Relaxed point defects in Ga2GeS (I-42d)

Each is one defect in a periodic cell, named by the atoms that it adds and removes. Nearby atoms may have rearranged, and its site needn't be the most stable one. Unless it was free, the lattice is the bulk crystal's, which may come from another functional.

Bi in place of one Ge atom (BiGa64Ge31S32, charge +1), relaxed in r2SCAN:
128
Lattice="11.1633 11.1633 0 -11.1633 11.1633 0 0 11.1633 11.3297" pbc="T T T"
S -2.81 2.818 0.006
Ge -5.581 5.582 0.002
Ge 0.007 5.598 0.001
S -2.789 8.364 -0.001
S 2.793 8.367 0.002
Ge -5.561 11.162 0.001
Ge -0.001 11.164 0.001
Ge 5.571 11.163 0.001
S -2.791 13.945 0.001
S -2.822 19.505 0.003
S 2.813 19.497 0
Bi 0 22.321 0.002
Ga -1.349 4.211 1.414
Ga -4.214 6.975 1.412
Ga 1.371 6.982 1.423
Ga -6.917 9.764 1.41
Ga -1.359 9.766 1.414
Ga 4.219 9.762 1.42
Ga -4.213 12.561 1.424
Ga 1.362 12.556 1.414
Ga 6.922 12.564 1.409
Ga -1.364 15.341 1.416
Ga 4.216 15.346 1.407
Ga -6.924 15.366 1.432
Ga -4.237 18.115 1.434
Ga 1.353 18.117 1.412
Ga -9.647 12.699 1.554
Ga -1.515 20.791 1.558
Ge 0 8.375 2.832
S -2.787 11.155 2.831
S 2.793 11.155 2.828
Ge -5.576 13.957 2.84
Ge 0 13.953 2.83
Ge 5.576 13.964 2.835
S -8.371 16.738 2.838
S -2.784 16.734 2.838
S 2.79 16.737 2.827
S 8.377 16.737 2.832
Ge -5.584 19.534 2.837
Ge 5.587 19.528 2.835
S -8.34 11.155 2.854
S 8.343 11.162 2.854
Ge 11.143 13.99 2.875
Ge 0.017 19.499 2.877
Ga -1.394 7.015 4.247
Ga -4.183 9.735 4.242
Ga 1.402 9.73 4.241
Ga -1.398 12.595 4.242
Ga 4.186 12.588 4.242
Ga 1.396 15.311 4.243
Ga 6.981 15.315 4.247
Ga 4.186 18.171 4.248
Ga -6.955 12.6 4.271
Ga -9.767 15.344 4.278
Ga -4.183 15.318 4.252
Ga -1.393 18.143 4.281
Ga -6.974 18.17 4.253
Ga -4.199 20.888 4.266
Ga 1.393 20.907 4.269
Ga -1.387 23.743 4.274
Ge -2.793 8.373 5.662
Ge 2.797 8.376 5.662
S 0.002 11.157 5.652
S 5.593 11.166 5.655
Ge -8.37 13.958 5.668
Ge -2.792 13.952 5.663
Ge 2.799 13.958 5.66
Ge 8.377 13.96 5.668
S -5.58 16.738 5.666
S 0.009 16.726 5.676
S 5.582 16.737 5.662
S 11.156 16.75 5.676
Ge -2.786 19.535 5.669
Ge 2.794 19.533 5.668
S 0.002 22.319 5.677
S 5.575 22.31 5.656
Ga -1.416 9.772 7.056
Ga -4.177 12.557 7.053
Ga 1.418 12.558 7.054
Ga -7.003 15.346 7.081
Ga 4.159 15.347 7.081
Ga -1.439 15.365 7.063
Ga -9.719 18.122 7.063
Ga -4.153 18.14 7.078
Ga 1.429 18.14 7.085
Ga 7.011 18.139 7.078
Ga -6.982 20.933 7.053
Ga -1.426 20.924 7.089
Ga 4.152 20.929 7.084
Ga -4.144 23.721 7.082
Ga 1.438 23.724 7.088
Ga -1.421 26.51 7.089
Ge 2.827 11.191 8.453
S 0.005 13.977 8.472
Ge -8.368 16.74 8.494
Ge 8.365 16.742 8.495
Ge -2.792 16.752 8.495
Ge 2.801 16.751 8.494
S -5.578 19.532 8.491
S 0.005 19.528 8.5
S 5.586 19.53 8.498
Ge -2.788 22.327 8.498
Ge 2.792 22.325 8.501
Ge 8.339 22.308 8.455
S -5.576 25.108 8.497
S 0.004 25.106 8.498
S 5.584 25.107 8.495
S 0.002 30.663 8.473
Ga -1.531 12.677 9.776
Ga -9.624 20.816 9.77
Ga -4.203 15.401 9.9
Ga 1.403 15.407 9.918
Ga -6.956 18.09 9.898
Ga -1.395 18.11 9.909
Ga 4.188 18.111 9.917
Ga -4.176 20.959 9.91
Ga 1.397 20.966 9.918
Ga 6.959 20.971 9.915
Ga -6.948 23.68 9.914
Ga -1.394 23.686 9.914
Ga 4.185 23.691 9.91
Ga -4.183 26.543 9.921
Ga 1.401 26.54 9.909
Ga -1.397 29.25 9.916
Ge 5.581 16.745 11.326
S -8.337 25.132 11.324
S 2.789 25.108 11.326
Ge -0.002 27.894 11.325

Bi in place of one Ge atom (BiGa24Ge11S12, charge +1), relaxed in HSE06:
48
Lattice="2.7908 -8.3725 -5.6648 2.7908 8.3725 -5.6648 8.3725 -2.7908 5.6648" pbc="T T T"
Ge 5.618 -2.824 -8.451
Ge 5.576 2.821 -8.447
Ga 6.989 -1.397 -7.07
Ga 4.198 1.409 -7.058
Ga 4.198 -4.166 -7.041
Bi 2.794 -8.359 -5.651
Ge 2.807 -2.77 -5.662
Ge 8.38 -2.768 -5.665
S 5.613 0.013 -5.667
Ge 2.792 2.787 -5.665
S 5.595 5.569 -5.653
S 5.632 -5.561 -5.644
Ga 4.189 -1.374 -4.27
Ga 9.739 -1.373 -4.256
Ga 4.155 4.174 -4.251
Ga 7.032 -4.147 -4.221
Ga 7.021 1.412 -4.23
Ga 4.313 -6.836 -4.11
Ga 12.457 -4.316 -4.101
Ge 2.827 0.025 -2.863
Ge 8.352 5.554 -2.851
S 5.616 -8.36 -2.809
Ge 8.379 -5.572 -2.824
S 5.581 -2.769 -2.834
S 11.143 -2.778 -2.815
Ge 8.377 0 -2.825
S 5.582 2.802 -2.833
Ga 9.645 -9.65 -1.546
Ga 1.52 -1.5 -1.544
Ga 6.987 -6.917 -1.389
Ga 4.211 -4.189 -1.398
Ga 9.764 -4.213 -1.4
Ga 6.982 -1.37 -1.412
Ga 4.208 1.368 -1.412
Ga 9.777 1.357 -1.415
Ga 6.963 4.217 -1.401
S 8.381 -8.332 0.01
Ge 5.584 -5.563 0.012
S 8.384 -2.784 0.005
Ge 5.584 -0.006 -0.003
S 8.36 2.779 -0.001
Ga 9.832 -6.966 1.413
Ga 6.967 -4.167 1.401
Ga 4.218 -1.394 1.41
Ga 9.786 -1.393 1.413
Ga 6.925 1.41 1.404
S 8.372 -5.595 2.805
S 8.372 0.039 2.81

Bi in place of one Ge atom (BiGa24Ge11S12, charge -1), relaxed in HSE06:
48
Lattice="2.7908 -8.3725 -5.6648 2.7908 8.3725 -5.6648 8.3725 -2.7908 5.6648" pbc="T T T"
Ge 5.542 -2.784 -8.56
Ge 5.513 2.664 -8.601
S 8.434 -0.171 -8.357
Ga 4.149 -4.153 -7.172
Ga 6.95 -1.505 -7.071
Ga 4.144 1.403 -7.086
S 5.642 -5.466 -5.907
Ge 2.798 -2.819 -5.672
S 5.575 -0.024 -5.682
S 11.153 -0.004 -5.651
Ge 8.347 -2.816 -5.635
S 5.584 5.585 -5.634
Bi 3.075 -7.997 -5.327
Ga 12.537 -4.173 -4.271
Ga 4.165 -1.423 -4.268
Ga 9.715 -1.386 -4.268
Ga 7.011 1.388 -4.285
Ga 4.14 4.194 -4.275
Ga 7.024 -4.229 -4.218
Ga 5.126 -6.169 -3.447
Ge 2.77 -0.058 -2.857
S 5.567 2.788 -2.884
S 11.12 2.785 -2.869
Ge 8.418 -5.605 -2.825
S 5.56 -2.808 -2.829
S 11.111 -2.793 -2.831
Ge 8.337 -0.019 -2.835
Ge 8.381 5.543 -2.831
Ga 4.148 1.375 -1.471
Ga 9.738 -9.776 -1.43
Ga 6.994 -6.982 -1.415
Ga 4.05 -4.252 -1.44
Ga 9.783 -4.222 -1.399
Ga 1.356 -1.395 -1.399
Ga 6.921 -1.376 -1.421
Ga 9.76 1.344 -1.446
Ga 6.936 4.215 -1.426
Ge 5.555 -5.579 -0.071
S 8.352 -2.801 -0.019
Ge 5.53 0.014 -0.017
Ge 11.143 -0.012 -0.002
S 8.369 2.796 -0.045
Ga 9.787 -6.982 1.427
Ga 6.918 -4.208 1.38
Ga 9.787 -1.429 1.408
Ga 6.947 1.396 1.371
Ga 4.224 -1.409 1.453
S 8.333 -0.012 2.77

Bi in place of one Ge atom (BiGa24Ge11S12, atomic moments summing to 0.6 μB), relaxed in HSE06:
48
Lattice="2.7908 -8.3725 -5.6648 2.7908 8.3725 -5.6648 8.3725 -2.7908 5.6648" pbc="T T T"
Ge 5.615 -2.828 -8.461
Ge 5.572 2.816 -8.46
Ga 6.99 -1.403 -7.069
Ga 4.204 1.409 -7.058
Ga 4.208 -4.161 -7.04
Bi 2.8 -8.353 -5.657
S 5.636 -5.557 -5.654
Ge 2.806 -2.778 -5.665
Ge 8.376 -2.775 -5.666
S 5.612 0.011 -5.672
S 5.596 5.562 -5.653
Ga 4.192 -1.375 -4.27
Ga 9.739 -1.371 -4.256
Ga 4.157 4.173 -4.254
Ga 7.033 -4.138 -4.212
Ga 7.022 1.417 -4.227
Ga 4.333 -6.828 -4.102
Ga 12.459 -4.303 -4.096
Ge 2.822 0.019 -2.87
Ge 8.349 5.556 -2.851
S 5.615 -8.371 -2.802
Ge 8.372 -5.576 -2.827
S 5.577 -2.774 -2.832
S 11.131 -2.782 -2.809
Ge 8.368 -0.006 -2.829
S 5.578 2.796 -2.834
Ga 9.648 -9.635 -1.542
Ga 1.524 -1.499 -1.538
Ga 6.989 -6.916 -1.385
Ga 4.208 -4.197 -1.395
Ga 9.763 -4.216 -1.395
Ga 6.986 -1.371 -1.405
Ga 4.207 1.366 -1.414
Ga 9.774 1.356 -1.416
Ga 6.969 4.219 -1.397
S 8.37 -8.326 0.012
Ge 5.585 -5.567 0.01
S 8.381 -2.785 0.004
Ge 5.58 -0.012 -0.006
Ge 11.164 -0.009 -0.008
S 8.358 2.779 -0.004
Ga 9.83 -6.958 1.42
Ga 6.968 -4.161 1.406
Ga 4.219 -1.391 1.418
Ga 9.79 -1.383 1.416
Ga 6.925 1.413 1.402
S 8.368 -5.599 2.803
S 8.373 0.044 2.799

Sb in place of one Ge atom (Ga24Ge11S12Sb, charge -1), relaxed in r2SCAN:
48
Lattice="2.7908 -8.3725 -5.6648 2.7908 8.3725 -5.6648 8.3725 -2.7908 5.6648" pbc="T T T"
Ge 5.574 -2.783 -8.507
Ga 4.176 -4.258 -7.215
Ga 7.015 -1.438 -7.076
Ga 4.268 1.392 -7.104
S 5.113 -6.156 -6.33
Ge 2.908 -2.931 -5.658
S 5.615 -0.025 -5.659
Ge 2.831 2.783 -5.72
Ge 8.201 -2.953 -5.564
S 11.125 -0.04 -5.595
Sb 2.9 -8.176 -5.398
Ga 12.494 -4.287 -4.28
Ga 4.238 -1.521 -4.282
Ga 7.055 1.409 -4.264
Ga 4.131 4.207 -4.277
Ga 9.638 -1.493 -4.238
Ga 5.003 -5.85 -4.026
Ga 6.883 -4.281 -3.928
Ge 2.829 -0.099 -2.987
Ge 2.852 -5.595 -2.873
S 5.591 2.802 -2.892
S 5.597 -8.272 -2.775
S 11.176 -2.806 -2.82
Ge 8.365 -0.014 -2.818
Ge 8.294 5.588 -2.81
Ge 8.521 -5.508 -2.681
S 5.617 -2.663 -2.625
Ga 4.232 1.26 -1.606
Ga 9.81 1.354 -1.473
Ga 9.714 -9.79 -1.435
Ga 7.053 -6.942 -1.382
Ga 4.118 -4.138 -1.365
Ga 1.407 -1.313 -1.437
Ga 6.91 4.21 -1.363
Ga 9.942 -4.213 -1.291
Ga 7 -1.278 -1.283
Ge 5.583 -5.55 -0.045
S 8.395 -2.792 0.026
S 2.772 -2.721 0.046
Ge 5.514 0.064 0.038
S 8.33 2.724 -0.042
Ga 9.799 -6.995 1.443
Ga 6.893 -4.154 1.42
Ga 9.819 -1.397 1.379
Ga 6.866 1.45 1.429
Ga 4.163 -1.304 1.491
S 8.292 -0.014 2.705
S 8.361 -5.542 2.807

Sb in place of one Ge atom (Ga64Ge31S32Sb, charge +1), relaxed in r2SCAN:
128
Lattice="11.1633 11.1633 0 -11.1633 11.1633 0 0 11.1633 11.3297" pbc="T T T"
S -2.801 2.806 0.006
Ge 0.005 5.596 0.002
S -2.79 8.364 0
S 2.79 8.366 0.002
S 8.351 8.351 0.002
Ge -5.564 11.163 0.001
Ge -0.001 11.164 0.001
Ge 5.57 11.164 0.001
S -2.792 13.945 0.001
Ge 5.58 16.746 0.003
S 2.8 19.509 0
Sb -0.003 22.32 0.003
Ga -1.354 4.211 1.418
Ga -4.218 6.977 1.413
Ga 1.368 6.981 1.423
Ga -6.921 9.766 1.411
Ga -1.361 9.767 1.414
Ga 4.216 9.763 1.419
Ga -4.213 12.559 1.423
Ga 1.361 12.557 1.415
Ga 6.923 12.563 1.411
Ga -1.365 15.342 1.417
Ga 4.216 15.346 1.409
Ga -6.928 15.362 1.431
Ga -4.234 18.12 1.433
Ga 1.354 18.117 1.414
Ga -9.69 12.67 1.526
Ga -1.477 20.813 1.528
Ge -0.002 8.375 2.832
Ge 5.577 8.371 2.836
S -8.356 11.155 2.842
S -2.788 11.155 2.832
S 2.792 11.156 2.83
S 8.356 11.158 2.842
Ge -5.578 13.954 2.837
Ge -0.001 13.954 2.831
Ge 5.576 13.963 2.836
S -8.374 16.737 2.838
S -2.786 16.734 2.838
S 2.791 16.737 2.829
S 8.372 16.74 2.833
Ge 5.583 19.531 2.836
Ge 11.14 13.983 2.869
Ge 0.018 19.504 2.871
Ga -1.395 7.016 4.247
Ga -4.185 9.736 4.244
Ga 1.4 9.731 4.241
Ga -1.398 12.595 4.243
Ga 4.185 12.589 4.244
Ga 1.396 15.312 4.243
Ga 6.979 15.316 4.249
Ga 4.186 18.173 4.25
Ga -6.964 12.602 4.265
Ga -9.768 15.337 4.272
Ga -4.186 15.316 4.251
Ga -1.395 18.148 4.276
Ga -6.975 18.17 4.253
Ga -4.196 20.884 4.262
Ga 1.393 20.905 4.269
Ga -1.391 23.744 4.273
Ge -2.795 8.372 5.662
Ge 2.796 8.377 5.661
S 0.001 11.157 5.654
S 5.591 11.163 5.658
Ge -2.793 13.95 5.661
Ge 2.797 13.959 5.66
Ge 8.374 13.96 5.67
S -5.582 16.737 5.666
S 0.005 16.727 5.674
S 5.581 16.738 5.663
S 11.157 16.748 5.673
Ge -2.786 19.534 5.67
Ge 2.794 19.533 5.668
S 0 22.319 5.676
S 5.574 22.313 5.659
Ge 2.79 25.12 5.669
Ga -1.419 9.77 7.058
Ga -4.174 12.557 7.059
Ga 1.42 12.558 7.056
Ga -7.006 15.346 7.081
Ga 4.156 15.349 7.081
Ga -1.445 15.359 7.069
Ga -9.718 18.128 7.067
Ga -4.154 18.138 7.078
Ga 1.427 18.14 7.084
Ga 7.011 18.139 7.079
Ga -6.986 20.929 7.058
Ga -1.428 20.925 7.09
Ga 4.15 20.93 7.085
Ga -4.145 23.721 7.084
Ga 1.435 23.723 7.088
Ga -1.423 26.51 7.089
Ge 2.822 11.19 8.459
S 0.001 13.962 8.485
Ge 2.797 16.749 8.495
Ge 8.366 16.744 8.495
Ge -2.793 16.751 8.498
S -5.578 19.531 8.492
S 0.003 19.527 8.5
S 5.583 19.528 8.497
Ge -2.789 22.327 8.499
Ge 2.79 22.326 8.501
Ge 8.343 22.306 8.463
S -5.577 25.111 8.497
S 0.002 25.108 8.498
S 5.583 25.107 8.495
Ge 2.792 27.903 8.495
S 0.004 30.677 8.487
Ga -1.507 12.636 9.807
Ga -9.652 20.857 9.801
Ga -4.2 15.396 9.903
Ga 1.399 15.402 9.919
Ga -6.963 18.094 9.899
Ga -1.396 18.109 9.911
Ga 4.185 18.11 9.917
Ga -4.178 20.96 9.912
Ga 1.395 20.966 9.918
Ga 6.957 20.969 9.914
Ga -6.95 23.683 9.912
Ga -1.394 23.686 9.915
Ga 4.183 23.69 9.91
Ga -4.183 26.545 9.921
Ga 1.399 26.541 9.91
Ga -1.396 29.252 9.916
Ge 5.58 16.745 11.327
S -8.351 25.12 11.327
S 2.789 25.109 11.327
Ge -0.002 27.895 11.327

Sb in place of one Ge atom (Ga24Ge11S12Sb, charge +1), relaxed in HSE06:
48
Lattice="2.7908 -8.3725 -5.6648 2.7908 8.3725 -5.6648 8.3725 -2.7908 5.6648" pbc="T T T"
Ge 5.605 -2.825 -8.466
Ge 5.566 2.805 -8.462
Ga 4.188 -4.173 -7.053
Ga 6.978 -1.406 -7.079
Ga 4.186 1.402 -7.066
S 5.609 -5.579 -5.654
Ge 2.796 -2.784 -5.668
Ge 8.368 -2.779 -5.673
S 5.599 0.005 -5.67
Ge 8.366 2.797 -5.662
S 5.582 5.572 -5.663
Ga 4.173 -1.387 -4.271
Ga 9.733 -1.384 -4.266
Ga 4.148 4.17 -4.258
Ga 4.255 -6.874 -4.157
Ga 7.02 -4.166 -4.232
Ga 7.013 1.398 -4.238
Ga 12.488 -4.292 -4.143
Ge 2.816 0.016 -2.86
Ge 8.349 5.551 -2.855
S 5.59 -8.364 -2.836
Ge 8.373 -5.585 -2.832
S 5.572 -2.78 -2.844
S 11.146 -2.788 -2.837
Ge 8.374 -0.009 -2.832
S 5.574 2.795 -2.843
Ga 9.667 -9.696 -1.521
Ga 1.488 -1.47 -1.519
Ga 6.975 -6.932 -1.404
Ga 4.2 -4.201 -1.412
Ga 9.763 -4.223 -1.414
Ga 6.977 -1.38 -1.42
Ga 4.203 1.362 -1.421
Ga 9.771 1.354 -1.421
Ga 6.956 4.21 -1.411
S 8.381 -8.352 -0.002
S 8.382 -2.792 -0.004
Ge 5.583 -0.01 -0.01
Ge 11.156 -0.011 -0.005
S 8.367 2.783 -0.008
Sb 11.157 5.58 -0.002
Ga 9.816 -6.972 1.413
Ga 6.957 -4.173 1.391
Ga 4.213 -1.396 1.403
Ga 9.782 -1.4 1.411
Ga 6.927 1.403 1.398
S 8.363 -5.587 2.812
S 8.362 0.019 2.817

Sb in place of one Ge atom (Ga24Ge11S12Sb, charge -1), loosely relaxed in HSE06:
48
Lattice="2.7908 -8.3725 -5.6648 2.7908 8.3725 -5.6648 8.3725 -2.7908 5.6648" pbc="T T T"
Ge 5.576 -2.785 -8.51
Ga 4.173 -4.27 -7.23
Ga 7.019 -1.436 -7.086
Ga 4.263 1.376 -7.102
S 5.099 -6.168 -6.339
Ge 2.909 -2.941 -5.66
S 5.621 -0.038 -5.664
Ge 2.839 2.784 -5.719
Ge 8.201 -2.948 -5.559
S 11.123 -0.034 -5.596
Sb 2.904 -8.175 -5.407
Ga 12.51 -4.274 -4.283
Ga 4.234 -1.522 -4.284
Ga 7.041 1.405 -4.262
Ga 4.142 4.215 -4.279
Ga 9.646 -1.488 -4.238
Ga 4.983 -5.846 -4.034
Ga 6.887 -4.289 -3.928
Ge 2.834 -0.103 -2.978
Ge 2.843 -5.609 -2.874
S 5.586 2.804 -2.893
S 5.596 -8.269 -2.778
S 11.171 -2.808 -2.824
Ge 8.363 -0.015 -2.82
Ge 8.308 5.588 -2.805
Ge 8.536 -5.512 -2.678
S 5.602 -2.668 -2.638
Ga 4.23 1.269 -1.598
Ga 9.803 1.355 -1.467
Ga 9.722 -9.792 -1.418
Ga 7.05 -6.944 -1.387
Ga 4.108 -4.142 -1.365
Ga 1.398 -1.303 -1.43
Ga 6.904 4.216 -1.371
Ga 9.941 -4.2 -1.283
Ga 6.992 -1.293 -1.29
Ge 5.579 -5.556 -0.043
S 8.405 -2.781 0.044
S 2.776 -2.71 0.042
Ge 5.52 0.061 0.042
S 8.339 2.75 -0.047
Ga 9.794 -6.997 1.446
Ga 6.899 -4.158 1.419
Ga 9.828 -1.392 1.392
Ga 6.881 1.457 1.423
Ga 4.165 -1.303 1.5
S 8.281 -0.02 2.702
S 8.359 -5.542 2.816

Sb in place of one Ge atom (Ga24Ge11S12Sb, atomic moments summing to 0.6 μB), relaxed in HSE06:
48
Lattice="2.7908 -8.3725 -5.6648 2.7908 8.3725 -5.6648 8.3725 -2.7908 5.6648" pbc="T T T"
Ge 5.604 -2.83 -8.476
S 8.377 -0.003 -8.493
Ge 5.557 2.8 -8.475
Ga 4.196 -4.168 -7.055
Ga 6.98 -1.413 -7.077
Ga 4.192 1.403 -7.063
S 5.612 -5.573 -5.667
Ge 2.795 -2.789 -5.673
Ge 8.367 -2.787 -5.673
S 5.599 0.001 -5.672
S 5.585 5.567 -5.663
Ga 4.174 -1.386 -4.271
Ga 9.732 -1.382 -4.261
Ga 4.153 4.17 -4.26
Ga 4.267 -6.87 -4.155
Ga 7.02 -4.161 -4.226
Ga 7.015 1.406 -4.235
Ga 12.491 -4.283 -4.138
Ge 2.81 0.012 -2.866
Ge 8.346 5.551 -2.857
Ge 8.365 -5.591 -2.835
S 5.569 -2.783 -2.844
S 11.139 -2.791 -2.834
Ge 8.367 -0.01 -2.835
S 5.573 2.792 -2.843
Ga 9.669 -9.688 -1.516
Ga 1.494 -1.469 -1.512
Ga 6.978 -6.933 -1.397
Ga 4.197 -4.207 -1.414
Ga 9.761 -4.225 -1.414
Ga 6.981 -1.378 -1.415
Ga 4.203 1.363 -1.422
Ga 9.771 1.357 -1.421
Ga 6.964 4.212 -1.407
S 8.371 -8.352 0.004
Ge 5.575 -5.576 -0.001
S 8.381 -2.792 -0.008
Ge 5.579 -0.014 -0.013
Ge 11.155 -0.013 -0.011
S 8.365 2.782 -0.008
Sb 11.155 5.576 -0.01
Ga 9.813 -6.962 1.42
Ga 6.96 -4.168 1.396
Ga 4.214 -1.39 1.413
Ga 9.786 -1.391 1.412
Ga 6.929 1.404 1.399
S 8.36 -5.587 2.813
S 8.364 0.021 2.81

As in place of one Ge atom (AsGa24Ge11S12, charge -1), relaxed in r2SCAN:
48
Lattice="2.7908 -8.3725 -5.6648 2.7908 8.3725 -5.6648 8.3725 -2.7908 5.6648" pbc="T T T"
Ge 5.582 -2.77 -8.526
Ga 4.171 -4.252 -7.229
Ga 7.008 -1.449 -7.06
Ga 4.262 1.396 -7.1
S 5.073 -6.171 -6.332
Ge 2.906 -2.927 -5.664
Ge 2.828 2.787 -5.716
S 11.143 -0.059 -5.591
S 5.597 -0.029 -5.645
As 2.844 -8.239 -5.505
Ge 8.197 -2.965 -5.549
Ga 12.599 -4.229 -4.353
Ga 4.217 -1.53 -4.258
Ga 7.052 1.398 -4.262
Ga 4.144 4.209 -4.279
Ga 9.652 -1.501 -4.236
Ga 4.975 -5.884 -4.032
Ga 6.853 -4.304 -3.929
Ge 2.813 -0.092 -2.964
Ge 2.841 -5.597 -2.871
S 11.218 -2.801 -2.86
S 5.592 2.799 -2.89
S 5.585 -8.27 -2.779
Ge 8.373 -0.021 -2.821
Ge 8.294 5.583 -2.81
Ge 8.525 -5.506 -2.692
S 5.61 -2.666 -2.619
Ga 4.22 1.274 -1.592
Ga 9.807 1.359 -1.472
Ga 9.736 -9.874 -1.382
Ga 7.063 -6.943 -1.385
Ga 4.11 -4.137 -1.366
Ga 1.36 -1.236 -1.388
Ga 6.906 4.208 -1.362
Ga 9.96 -4.209 -1.32
Ga 7.003 -1.277 -1.282
Ge 5.58 -5.555 -0.042
S 8.406 -2.789 0.022
Ge 5.527 0.082 0.039
S 8.364 2.752 -0.043
S 2.763 -2.691 0.051
Ga 9.798 -6.986 1.448
Ga 6.898 -4.16 1.419
Ga 9.816 -1.387 1.39
Ga 6.894 1.456 1.432
Ga 4.174 -1.283 1.5
S 8.283 -0.037 2.733
S 8.36 -5.524 2.83

As in place of one Ge atom (AsGa64Ge31S32, charge +1), relaxed in r2SCAN:
128
Lattice="11.1633 11.1633 0 -11.1633 11.1633 0 0 11.1633 11.3297" pbc="T T T"
Ge 0.001 5.595 0.003
S -2.795 8.37 0.001
S 2.785 8.368 0.001
S 8.379 8.38 0.001
Ge -5.571 11.168 0
Ge -0.002 11.166 0.001
Ge 5.571 11.167 0.001
As 11.158 11.161 -0.001
S -2.793 13.949 0.001
S 8.383 13.944 0.006
Ge -0.002 16.738 0.001
Ge 5.578 16.747 0.004
Ga -1.365 4.213 1.418
Ga -4.224 6.984 1.415
Ga 1.361 6.984 1.423
Ga -6.933 9.772 1.409
Ga -1.363 9.77 1.415
Ga 4.213 9.766 1.415
Ga -9.792 12.607 1.448
Ga -4.214 12.559 1.42
Ga 1.36 12.558 1.416
Ga 6.931 12.56 1.412
Ga -1.364 15.345 1.418
Ga 4.22 15.341 1.411
Ga -6.94 15.355 1.428
Ga -4.223 18.136 1.429
Ga 1.366 18.119 1.414
Ga -1.378 20.881 1.45
Ge -5.586 8.378 2.836
Ge -0.005 8.38 2.834
Ge 5.575 8.377 2.833
S -8.39 11.162 2.805
S -2.789 11.158 2.833
S 2.792 11.159 2.831
S 8.388 11.158 2.809
Ge -5.579 13.955 2.833
Ge 0 13.956 2.832
Ge 5.581 13.958 2.838
Ge 11.129 13.966 2.844
S -8.375 16.742 2.835
S -2.788 16.736 2.835
S 2.797 16.737 2.829
S 8.366 16.745 2.833
Ge 0.032 19.528 2.844
Ga -1.394 7.015 4.249
Ga -4.185 9.741 4.248
Ga 1.397 9.738 4.243
Ga -6.976 12.603 4.25
Ga -1.396 12.597 4.245
Ga 4.183 12.592 4.249
Ga -9.76 15.316 4.248
Ga 1.394 15.318 4.244
Ga -1.403 18.177 4.25
Ga 4.185 18.178 4.25
Ga -4.189 15.318 4.254
Ga 6.977 15.319 4.251
Ga -6.977 18.177 4.253
Ga -4.188 20.887 4.25
Ga 1.399 20.912 4.261
Ga -1.4 23.748 4.266
Ge -2.792 8.375 5.663
Ge 2.788 8.38 5.663
S -0.001 11.16 5.662
Ge -2.79 13.955 5.663
Ge 2.793 13.965 5.662
Ge 8.369 13.96 5.67
S -5.586 16.74 5.664
S -0.004 16.743 5.659
S 5.58 16.743 5.665
Ge -2.788 19.539 5.67
Ge 2.794 19.541 5.667
S -5.585 22.322 5.669
S -0.004 22.321 5.667
S 5.584 22.325 5.671
Ge 2.787 25.116 5.667
S -0.001 27.899 5.661
Ga -1.416 9.766 7.068
Ga -4.151 12.567 7.081
Ga 1.419 12.567 7.065
Ga -7.01 15.348 7.078
Ga -1.443 15.356 7.081
Ga 4.154 15.353 7.082
Ga -9.723 18.136 7.078
Ga -4.154 18.137 7.076
Ga 1.425 18.144 7.079
Ga 7.012 18.142 7.08
Ga -7.007 20.921 7.083
Ga -1.428 20.929 7.089
Ga 4.152 20.934 7.085
Ga -4.15 23.722 7.084
Ga 1.429 23.722 7.085
Ga -1.423 26.511 7.087
Ge 2.803 11.202 8.483
S -0.002 13.932 8.519
Ge 2.787 16.749 8.494
Ge -2.791 16.755 8.502
Ge 8.373 16.751 8.496
S -5.577 19.531 8.496
S 0.001 19.53 8.499
S 5.581 19.527 8.498
Ge -2.789 22.331 8.499
Ge 2.788 22.329 8.499
Ge 8.364 22.297 8.488
S -5.575 25.119 8.498
S 0.002 25.11 8.499
S 5.582 25.11 8.497
Ge 2.788 27.903 8.497
S 0.007 30.709 8.52
Ga -1.445 12.544 9.883
Ga -4.19 15.39 9.906
Ga 1.393 15.396 9.919
Ga -6.974 18.104 9.901
Ga -1.396 18.116 9.916
Ga 4.179 18.109 9.916
Ga -9.718 20.958 9.879
Ga -4.182 20.968 9.911
Ga 1.393 20.969 9.916
Ga 6.955 20.965 9.916
Ga -6.952 23.697 9.913
Ga -1.394 23.69 9.915
Ga 4.182 23.692 9.91
Ga 1.395 26.544 9.914
Ga -4.179 26.553 9.92
Ga -1.392 29.264 9.917
Ge 5.58 16.75 11.327
S -8.381 25.099 11.327
S 2.787 25.111 11.328
S 2.775 30.703 11.328

As in place of one Ge atom (AsGa24Ge11S12, charge +1), relaxed in HSE06:
48
Lattice="2.7908 -8.3725 -5.6648 2.7908 8.3725 -5.6648 8.3725 -2.7908 5.6648" pbc="T T T"
Ge 5.61 -2.808 -8.49
Ge 5.549 2.789 -8.479
Ga 4.178 -4.158 -7.075
Ga 6.975 -1.411 -7.077
Ga 4.175 1.4 -7.063
S 5.576 -5.591 -5.673
Ge 8.362 -2.789 -5.67
As 13.949 -2.79 -5.664
S 5.583 -0.002 -5.66
Ge 8.368 2.786 -5.665
Ga 9.736 -1.391 -4.265
Ga 4.161 4.174 -4.261
Ga 4.163 -6.925 -4.229
Ga 7.001 -4.185 -4.241
Ga 12.574 -4.229 -4.211
Ga 4.151 -1.394 -4.248
Ga 7.01 1.388 -4.24
S 5.554 -8.363 -2.869
S 11.173 -2.787 -2.869
Ge 8.373 -5.586 -2.837
S 5.571 -2.784 -2.843
Ge 2.799 0.021 -2.831
Ge 8.381 -0.009 -2.833
S 5.579 2.793 -2.844
Ge 8.367 5.548 -2.837
Ga 9.73 -9.781 -1.451
Ga 6.975 -6.947 -1.42
Ga 4.199 -4.215 -1.429
Ga 9.77 -4.219 -1.429
Ga 1.435 -1.383 -1.437
Ga 6.983 -1.379 -1.42
Ga 4.206 1.37 -1.418
Ga 9.773 1.364 -1.424
Ga 6.958 4.205 -1.412
S 8.396 -8.38 -0.001
Ge 11.163 -5.571 -0.005
S 2.793 -2.782 0.003
S 8.388 -2.791 -0.004
Ge 5.594 -0.001 -0.01
Ge 11.155 -0.003 -0.003
S 8.395 2.806 -0.006
Ga 9.804 -6.959 1.422
Ga 6.958 -4.177 1.391
Ga 4.229 -1.383 1.422
Ga 9.789 -1.395 1.418
Ga 6.945 1.405 1.407
S 8.364 -5.551 2.848
S 8.365 -0.009 2.848
